Relaxed point defects in SbNO2F6 (Cmmm)

Each is one defect in a periodic cell, named by the atoms that it adds and removes. Nearby atoms may have rearranged, and its site needn't be the most stable one. Unless it was free, the lattice is the bulk crystal's, which may come from another functional.

One Sb vacancy (F48N8O16Sb7, net moment 1 μB), relaxed in r2SCAN+rVV10:
79
Lattice="0 0 -11.0946 6.7954 -6.8567 5.5473 -6.7954 -6.8567 -5.5473" pbc="T T T"
F -5.827 -6.751 -14.631
O -3.394 -7.968 -13.84
F -5.526 -6.738 -12.568
F -2.072 -10.281 -12.496
F -2.042 -3.195 -12.443
F -3.59 -8.524 -11.195
F -3.216 -5.261 -11.202
Sb -0.013 -6.834 -11.103
F -0.148 -4.95 -11.121
F -0.936 -0.996 -10.994
F -0.33 -11.673 -10.789
F -5.491 -6.707 -9.916
F -2.034 -10.25 -9.79
F 1.324 -6.717 -9.753
F -1.302 -6.945 -9.749
F -2.066 -3.278 -9.734
N 3.326 -6.87 -8.369
O -0.001 -8.981 -8.304
O -3.417 -8.046 -8.343
O 3.27 -7.984 -8.342
O -0.168 -4.711 -8.292
N -0.064 -3.602 -8.283
O 0.046 -2.493 -8.282
O -0.057 -11.206 -8.195
N -0.028 -10.094 -8.245
O -3.461 -5.864 -8.201
N -3.777 -6.974 -8.072
F -5.138 -7.069 -7.285
F 2.119 -10.304 -6.935
F -2.12 -10.121 -6.889
F -1.303 -6.989 -6.866
F 1.325 -6.728 -6.889
F 2.09 -3.738 -6.918
F -2.105 -3.33 -6.883
F -0.256 -11.86 -5.645
Sb 3.419 -10.252 -5.553
F 3.652 -5.414 -5.555
Sb 3.413 -3.531 -5.574
F 0.118 -1.89 -5.633
F 0.186 -8.737 -5.517
F 3.256 -8.363 -5.508
Sb 0.003 -6.856 -5.526
F -0.163 -4.976 -5.512
F -3.565 -8.399 -5.384
F -3.295 -5.291 -5.431
F 2.09 -10.387 -4.213
F -2.093 -10.241 -4.161
F 1.33 -6.722 -4.174
F 2.121 -3.689 -4.201
F -2.105 -3.273 -4.157
F -1.282 -6.99 -4.137
O 0.027 -11.431 -2.803
N 0.044 -10.316 -2.801
O 0.058 -9.202 -2.796
N -3.331 -6.856 -2.762
O 3.412 -5.768 -2.755
O -3.292 -5.742 -2.783
O -0.054 -4.526 -2.785
N 0.035 -3.415 -2.815
O 0.13 -2.305 -2.841
O 3.254 -7.993 -2.747
N 3.314 -6.879 -2.743
F 5.447 -7.018 -1.471
F -1.307 -6.96 -1.391
F 1.306 -6.717 -1.373
F 2.051 -10.344 -1.328
F 2.02 -3.485 -1.296
F 0.63 -12.525 -0.295
Sb 6.726 -6.875 -0.077
Sb 3.375 -10.275 0.024
F 0.154 -8.715 -0.025
F 3.267 -8.386 0.001
F 3.528 -5.294 -0.043
Sb 3.378 -3.411 0.025
F 0.205 -1.808 0.058
F 5.46 -7.002 1.336
F 2.048 -10.325 1.384
F 2.051 -3.583 1.379
O 3.422 -5.759 2.718
